Relaxed crystal structures

AgCd2AlSe4 (I-42m), relaxed in r2SCAN+rVV10:
{"group": "I-42m", "cell": {"a": 6.048, "c": 11.497}, "sites": [["Ag", "2a", 0, 0, 0], ["Cd", "4d", 0, 0.5, 0.25], ["Al", "2b", 0, 0, 0.5], ["Se", "8i", 0.2317, 0.2317, 0.3836]]}

AgCuCdGeSe4 (I-4), relaxed in r2SCAN+rVV10:
{"group": "I-4", "cell": {"a": 5.863, "c": 11.303}, "sites": [["Ag", "2a", 0, 0, 0], ["Cu", "2b", 0, 0, 0.5], ["Cd", "2c", 0, 0.5, 0.25], ["Ge", "2d", 0, 0.5, 0.75], ["Se", "8g", 0.2134, 0.2544, 0.6222]]}

AgCdAlTe3 (Cc), relaxed in r2SCAN+rVV10:
{"group": "Cc", "cell": {"a": 7.672, "b": 13.594, "c": 7.65, "beta": 107.7}, "sites": [["Al", "4a", 0, 0.08, 0], ["Ag", "4a", -0.0174, 0.4138, -0.013], ["Cd", "4a", -0.0195, 0.7524, -0.0128], ["Te", "4a", 0.3525, 0.0818, 0.1086], ["Te", "4a", 0.3663, 0.4263, 0.1332], ["Te", "4a", 0.3666, 0.7391, 0.1024]]}

AgCuCdSnSe4 (I-4), relaxed in r2SCAN+rVV10:
{"group": "I-4", "cell": {"a": 5.824, "c": 12.162}, "sites": [["Ag", "2a", 0, 0, 0], ["Cu", "2c", 0, 0.5, 0.25], ["Cd", "2b", 0, 0, 0.5], ["Sn", "2d", 0, 0.5, 0.75], ["Se", "8g", 0.2362, 0.2599, 0.1341]]}

AgCuCdSnSe4 (I-4), relaxed in r2SCAN+rVV10:
{"group": "I-4", "cell": {"a": 5.957, "c": 11.619}, "sites": [["Ag", "2a", 0, 0, 0], ["Cu", "2b", 0, 0, 0.5], ["Cd", "2c", 0, 0.5, 0.25], ["Sn", "2d", 0, 0.5, 0.75], ["Se", "8g", 0.2268, 0.2405, 0.6169]]}
